Relaxed structures: amorphous Al92Sc8 oxide

A learned potential made each cell by melting and quenching, and DFT then relaxed it at 0 K.

A cell of the glass, with its volume free (Al37O60Sc3), relaxed in r2SCAN+rVV10:
100
Lattice="10.2653 0 0 0 10.2653 0 0 0 10.2653" pbc="T T T"
O 7.258 1.931 0.099
O 2.4 1.047 0.18
O 2.723 4.002 0.157
Al 9.488 9.428 0.403
O 0.388 8.029 0.539
O 4.679 2.286 0.598
O 5.628 6.915 0.708
Al 4.013 0.669 0.805
O 2.707 6.647 0.774
O 7.739 9.476 0.895
O 0.334 3.139 1.111
O 10.214 0.441 1.326
Al 1.268 1.616 1.525
Al 8.068 6.317 1.487
Sc 6.173 3.335 1.595
O 9.821 5.953 1.748
Al 4.284 6.379 1.672
Sc 6.036 8.784 1.698
Al 1.161 6.819 1.816
Al 2.963 3.916 1.917
O 3.788 9.72 2.015
O 4.504 4.702 2.093
O 7.562 4.787 2.279
Al 0.102 4.369 2.37
O 2.713 2.283 2.543
O 1.737 5.026 2.58
O 7.524 7.574 2.595
Al 9.402 0.802 2.873
O 8.055 1.864 2.877
O 4.32 7.438 3.098
O 1.529 7.872 3.232
O 6.083 10.205 3.217
O 0.518 1.752 3.38
Al 3.105 8.863 3.351
O 5.573 2.795 3.498
O 9.343 9.434 3.581
Al 6.692 1.496 3.79
O 9.724 4.294 3.968
Al 8.007 5.029 4.023
Al 2.127 1.698 4.174
Al 8.167 8.114 4.195
O 1.951 10.116 4.207
O 5.994 5.699 4.402
Al 0.625 8.89 4.483
Al 5.649 4.036 4.714
O 8.714 6.492 4.718
Al 5.096 7.165 4.728
Al 5.658 9.77 4.863
O 4.096 9.004 4.988
O 6.553 8.279 5.052
O 7.363 3.844 5.214
O 3.566 1.309 5.352
O 1.9 3.162 5.418
Al 0.539 4.303 5.36
O 6.479 0.939 5.475
O 9.527 8.496 5.725
O 0.989 5.933 5.977
O 3.972 6.552 6.049
O 1.735 8.511 6.045
O 4.58 3.916 6.085
Al 2.834 9.999 6.062
Al 9.655 6.813 6.28
Al 3.376 2.684 6.426
O 9.714 3.537 6.518
Al 2.33 6.969 6.608
O 9.035 0.907 6.676
O 1.404 0.803 6.777
Al 7.91 4.225 6.862
Al 7.332 1.131 6.979
Al 0.101 2.017 7.012
Al 4.824 5.404 7.127
O 8.778 5.704 7.247
Sc 9.982 9.557 7.495
O 7.233 2.74 7.651
O 6.458 5.253 7.688
O 3.623 9.937 7.724
O 6.514 0.045 8.073
O 3.421 2.332 8.169
O 10.054 7.516 8.152
O 2.39 7.03 8.39
O 5.454 7.574 8.392
O 3.85 4.945 8.506
Al 5.077 9.268 8.482
Al 2.167 0.93 8.622
O 0.707 2.243 8.668
Al 9.322 5.93 8.909
O 1.223 9.663 8.852
O 8.875 10.019 9.111
Al 1.186 7.998 9.214
Al 7.295 3.283 9.309
O 8.83 4.11 9.324
Al 6.247 6.282 9.328
O 0.721 5.273 9.364
Al 4.148 3.389 9.507
Al 2.507 5.588 9.514
Al 0.225 3.576 9.678
Al 7.207 0.253 9.787
O 5.951 4.285 9.945
O 7.969 6.489 9.967
O 5.303 9.933 10.196

A cell of the glass, with its volume free (Al37O60Sc3), relaxed in r2SCAN+rVV10:
100
Lattice="10.1176 0 0 0 10.1176 0 0 0 10.1176" pbc="T T T"
O 5.917 8.793 0.019
Al 2.372 2.418 0.076
O 2.219 8.75 0.374
O 9.75 0.235 0.61
O 0.696 2.725 0.675
Al 9.161 3.645 0.685
O 9.905 7.63 0.84
O 3.819 2.91 1.035
Al 5.598 3.377 1.022
O 7.326 4.076 0.998
O 2.154 5.677 1.028
O 7.283 6.845 0.953
Al 0.37 5.995 1.49
O 2.283 1.094 1.604
Al 9.137 9.048 1.735
O 5.155 4.963 1.765
Al 5.875 8.871 1.808
O 4.39 9.959 1.814
Al 0.489 1.328 1.91
O 7.435 9.837 1.895
Al 6.848 5.524 1.977
O 4.138 7.471 1.954
Al 2.509 9.473 1.983
Al 4.052 1.554 2.189
O 8.835 2.155 2.228
O 9.655 4.616 2.181
Al 3.613 5.642 2.216
O 5.826 2.094 2.301
O 0.668 9.567 2.641
Al 7.35 1.326 2.685
O 1.024 6.824 3.19
O 2.656 4.374 3.269
Al 9.577 3.402 3.433
O 8.784 8.424 3.447
O 0.759 2.117 3.566
O 7.254 5.746 3.596
O 5.906 8.446 3.62
O 2.855 9.133 3.771
Al 4.21 7.946 3.943
Al 0.368 8.331 3.922
O 3.516 1.754 3.969
O 3.79 6.198 4.065
Al 2.169 2.96 4.152
Al 1.762 5.616 4.242
O 7.25 0.786 4.41
Al 7.411 9.082 4.355
O 0.477 4.405 4.507
O 8.247 3.3 4.634
O 5.624 3.887 4.873
Al 3.199 0.287 4.977
Al 7.315 4.819 5.007
Al 4.785 5.365 5.274
Sc 5.701 1.972 5.499
O 4.817 0.099 5.591
O 0.471 8.438 5.667
O 3.864 7.906 5.798
Al 8.584 2.293 6.042
O 2.172 3.049 5.973
O 1.552 5.895 6.021
O 7.895 8.595 6.023
O 9.623 0.884 6.104
Al 0.076 4.863 6.149
O 8.637 5.657 6.146
O 6.243 6.016 6.057
O 2.175 0.5 6.402
Al 0.937 1.871 6.69
O 9.88 3.271 6.828
Al 7.6 6.992 6.769
Sc 2.014 7.666 6.834
Al 9.434 9.357 6.839
O 4.081 5.113 6.891
Al 4.787 8.993 6.928
O 7.138 2.581 6.956
O 4.506 2.381 7.111
Al 3.279 3.589 7.234
O 5.86 7.712 7.708
Al 5.357 5.951 7.912
O 5.765 0.065 7.964
O 3.378 8.862 8.087
O 0.737 8.998 8.111
Al 2.178 0.102 8.226
O 8.433 10.022 8.319
O 0.887 1.391 8.426
O 8.202 7.464 8.421
Al 4.899 1.455 8.555
Al 7.174 3.316 8.59
O 6.86 5.114 8.565
O 1.576 6.688 8.672
Al 6.957 8.984 8.678
O 2.549 3.795 8.839
Al 9.423 1.085 9.236
O 3.279 1.155 9.178
O 4.201 6.145 9.274
O 8.582 2.624 9.371
Al 2.552 5.457 9.439
O 5.812 2.629 9.481
Al 8.05 6.167 9.647
Al 0.862 8.03 9.609
O 9.532 5.262 9.969
Sc 4.076 8.053 9.958

A cell of the glass, with its volume free (Al37O60Sc3), relaxed in r2SCAN+rVV10:
100
Lattice="10.443 0 0 0 10.443 0 0 0 10.443" pbc="T T T"
Al 7.162 5.395 0.017
Al 4.316 10.042 0.121
O 6.866 7.108 0.186
Al 4.304 4.757 0.475
O 5.902 9.346 0.538
O 1.589 6.856 0.579
O 0.901 9.601 0.588
O 7.373 1.922 0.679
O 10.099 1.592 0.823
Al 1.259 5.166 0.88
Al 8.614 0.598 0.963
O 2.706 4.191 0.996
O 4.761 3.08 1.154
Al 5.575 7.75 1.287
O 3.618 0.57 1.409
Al 3.096 2.343 1.386
O 4.617 6.158 1.476
O 7.016 4.628 1.643
O 8.419 9.57 1.735
Al 6.375 2.919 1.77
O 3.759 8.441 1.936
O 10.379 4.616 1.965
Sc 1.226 8.321 1.951
Al 10.429 2.779 2.153
O 1.657 2.424 2.645
Al 3.614 6.84 2.781
O 6.469 7.336 2.82
O 9.897 7.461 2.808
Al 3.644 10.097 2.952
O 2.02 6.2 3.092
Al 6.634 5.582 3.159
Al 9.744 5.747 3.222
Al 8.827 8.834 3.205
O 9.251 2.441 3.313
O 6.46 2.376 3.405
O 2.022 9.543 3.513
O 5.196 9.826 3.749
O 3.668 1.354 3.833
O 5.327 4.853 3.992
O 8.175 5.506 4.038
Al 5.945 8.328 4.235
O 9.837 9.999 4.181
Al 2.326 2.319 4.303
Al 7.913 2.564 4.335
O 4.271 7.365 4.271
O 7.632 8.986 4.47
Al 1.772 5.468 4.697
O 0.035 5.305 4.78
Al 1.016 10.101 4.809
Sc 5.364 1.041 4.888
O 2.743 3.966 4.855
Al 4.519 4.176 5.335
O 7.439 1.169 5.419
O 1.454 1.291 5.47
Al 8.594 10.219 5.476
O 8.227 3.547 5.828
Al 8.933 5.208 5.827
O 2.358 6.539 5.909
O 5.89 7.795 5.921
Al 4.25 7.043 5.99
O 4.93 2.69 6.098
O 0.899 9.195 6.304
O 9.501 1.032 6.579
O 4.751 0.221 6.671
O 4.65 5.399 6.666
Al 8.097 2.142 6.927
O 7.994 6.445 6.877
Al 1.904 7.91 6.867
O 8.554 9.146 6.862
Al 7.21 8.034 6.985
Al 0.671 1.421 7.104
O 3.605 8.25 7.129
O 9.957 5.173 7.39
Al 4.834 1.736 7.703
O 1.003 2.964 7.81
O 6.615 1.908 7.98
Al 4.623 9.433 8.016
Sc 10.07 9.22 8.204
Al 4.516 4.854 8.314
O 3.796 3.215 8.437
Al 8.994 6.318 8.362
O 1.15 7.668 8.422
O 6.277 8.695 8.357
O 0.76 0.411 8.58
O 8.861 2.598 8.57
Al 10.006 3.935 8.649
O 4.576 0.535 9.087
Al 2.137 3.285 9.138
O 8.822 7.897 9.115
O 3.39 5.759 9.327
Al 7.592 1.657 9.384
O 8.636 5.097 9.577
Al 2.496 7.325 9.57
O 3.608 8.704 9.613
O 8.249 0.002 9.689
O 5.702 4.762 9.651
O 0.825 4.36 9.804
Al 7.302 8.751 9.873
Al 0.952 0.716 10.312
O 2.17 1.962 10.309

A cell of the glass, with its volume free (Al37O60Sc3), relaxed in r2SCAN+rVV10:
100
Lattice="10.3082 0 0 0 10.3082 0 0 0 10.3082" pbc="T T T"
O 8.877 2.739 0.434
O 3.827 1.298 0.477
O 2.111 8.216 0.452
O 4.825 8.916 0.515
Al 1.383 9.925 0.569
O 0.914 1.379 0.713
Al 4.653 2.829 0.768
Al 3.256 5.233 0.909
Al 8.204 6.268 0.908
O 10.243 9.062 1.036
Al 0.703 7.248 1.062
Al 8.564 9.316 1.143
O 7.29 4.61 1.188
O 1.636 5.699 1.364
Al 4.108 10.132 1.476
O 8.01 7.779 1.833
O 3.15 3.594 1.874
Al 9.174 3.736 1.941
O 9.381 5.49 2.086
O 2.387 10.067 2.126
O 5.688 2.855 2.191
O 4.583 5.652 2.369
Sc 1.758 1.996 2.596
Al 6.114 4.56 2.638
O 0.501 3.611 2.729
O 8.152 10.071 2.718
O 4.894 0.358 2.947
O 0.846 7.359 2.912
Al 0.778 5.456 2.965
Al 2.004 8.651 3.249
O 8.493 2.889 3.336
Al 7.809 8.404 3.445
Al 3.439 4.083 3.626
O 6.887 5.848 3.569
O 3.675 8.181 3.614
Al 8.076 1.209 3.686
Al 5.078 2.038 3.727
Al 5.069 6.83 3.712
O 6.148 8.293 3.88
O 3.32 2.291 3.968
O 0.452 1.619 4.12
O 2.148 5.109 4.18
Al 4.853 9.427 4.183
O 5.156 3.965 4.347
O 6.549 1.531 4.531
O 0.984 9.391 4.473
Al 10.005 3.226 4.576
O 9.898 5.153 4.629
Al 8.243 5.887 4.746
O 8.826 7.616 4.662
O 8.715 0.705 5.253
Al 0.132 8.088 5.323
Al 0.198 0.414 5.385
O 4.621 6.32 5.356
O 1.494 7.061 5.742
O 4.716 9.843 5.79
O 0.998 3.465 5.901
Al 1.189 5.239 5.887
Al 5.636 4.649 6.036
Al 7.463 1.896 6.054
O 8.761 3.143 6.068
O 7.25 5.491 6.134
Al 3.218 6.805 6.332
O 9.989 9.278 6.595
O 6.02 2.935 6.722
O 1.265 0.859 6.811
O 2.674 5.249 7.015
Al 1.444 2.546 7.28
O 10.245 5.461 7.348
Al 4.762 9.342 7.396
O 7.28 0.925 7.542
Al 9.259 4.004 7.539
O 3.505 8.077 7.612
O 5.16 5.207 7.695
O 8.505 7.507 7.869
Al 0.79 9.803 7.947
Sc 8.197 9.505 8.044
Al 5.9 1.846 8.112
Sc 6.878 6.285 8.058
O 4.625 0.615 8.238
O 6.115 8.498 8.157
O 2.88 2.795 8.311
O 0.075 2.878 8.418
O 0.98 8.017 8.402
Al 3.635 4.734 8.484
Al 9.987 6.824 8.453
O 7.978 4.464 8.683
O 9.778 0.246 8.939
Al 3.248 1.235 9.106
Al 2.586 7.727 9.144
O 2.102 10.225 9.173
O 3.056 6.103 9.536
Al 10.049 1.799 9.783
O 6.091 2.474 9.755
Al 6.214 8.402 9.972
Al 7.422 3.558 10.069
O 4.275 4.206 10.108
O 6.843 6.752 10.064
O 7.573 9.545 10.064
O 9.722 6.641 10.193

A cell of the glass, with its volume free (Al37O60Sc3), relaxed in r2SCAN+rVV10:
100
Lattice="10.2637 0 0 0 10.2637 0 0 0 10.2637" pbc="T T T"
O 1.547 1.651 0.243
Al 10.099 7.282 0.244
O 6.984 10.046 0.304
Al 6.218 1.384 0.37
O 4.589 8.653 0.414
Al 8.781 9.767 0.527
Al 1.474 10.213 0.758
O 1.837 4.702 1.007
Al 6.38 8.478 1.025
Al 4.123 10.193 1.055
O 7.085 2.784 1.211
O 0.222 9.066 1.242
O 4.655 3.979 1.334
Al 8.899 2.89 1.372
O 9.149 1.079 1.516
O 8.157 8.473 1.748
O 0.139 6.658 1.904
O 5.254 0.951 1.992
O 8.854 4.586 2.123
O 2.659 10.213 2.069
Al 0.38 4.875 2.155
Al 6.137 3.854 2.293
Al 3.173 4.501 2.256
O 0.229 2.909 2.589
O 6.373 5.472 2.808
O 5.897 8.31 2.759
Al 9.84 8.09 2.883
O 3.637 6.028 3.011
Al 9.747 1.131 3.196
O 3.153 2.943 3.196
Al 4.571 1.822 3.343
Al 7.979 5.521 3.375
Al 7.524 8.634 3.463
O 1.489 4.94 3.573
Al 4.7 7.341 3.579
O 9.195 9.693 3.691
O 5.894 2.9 3.819
O 8.466 7.128 3.843
O 3.158 8.292 3.78
Al 1.487 2.958 3.878
Al 2.2 6.715 3.917
Al 2.527 9.965 3.967
O 1.117 1.045 4.084
O 0.726 7.773 4.244
O 8.512 1.835 4.272
O 4.075 0.576 4.423
O 8.036 4.482 4.865
O 7.092 9.355 4.978
Al 7.162 2.865 5.121
Al 8.331 0.34 5.306
O 5.075 7.118 5.294
O 1.343 3.088 5.654
O 2.334 6.598 5.767
Al 0.706 7.351 5.964
O 2.264 10.106 5.95
Al 3.954 0.328 6.166
Al 1.02 1.194 6.187
O 7.182 1.432 6.243
O 0.14 5.657 6.171
Al 8.701 5.295 6.252
O 9.725 0.264 6.431
Al 1.701 4.706 6.482
Sc 6.5 8.097 6.454
O 3.533 4.804 6.641
O 6.162 3.642 6.666
Al 4.026 6.589 6.656
O 8.039 6.762 6.885
O 3.836 1.86 6.965
O 5.194 9.798 7.085
Al 4.483 3.455 7.153
O 0.51 8.317 7.426
Al 6.571 0.523 7.636
O 8.702 4.089 7.603
O 7.632 9.389 7.636
O 5.564 6.84 7.822
O 1.168 1.788 7.887
O 3.355 7.658 7.979
Al 9.355 9.386 7.975
Al 7.127 3.396 8.149
O 1.342 4.696 8.363
Al 1.902 8.35 8.565
O 6.778 1.817 8.862
O 4.109 3.449 8.895
Al 9.903 4.455 8.871
Sc 7.596 6.517 8.911
Sc 3.013 1.672 8.96
O 9.562 0.303 9.304
O 6.606 4.614 9.295
Al 4.708 7.425 9.329
Al 0.237 1.73 9.352
O 8.971 8.253 9.515
O 2.238 9.772 9.478
Al 2.188 5.543 9.741
O 9.353 5.804 9.756
O 1.433 7.131 9.76
O 9.58 3.109 9.948
Al 4.979 4.534 9.945
O 3.895 5.909 9.863
O 4.544 1.007 9.971
O 6.33 7.108 10.227
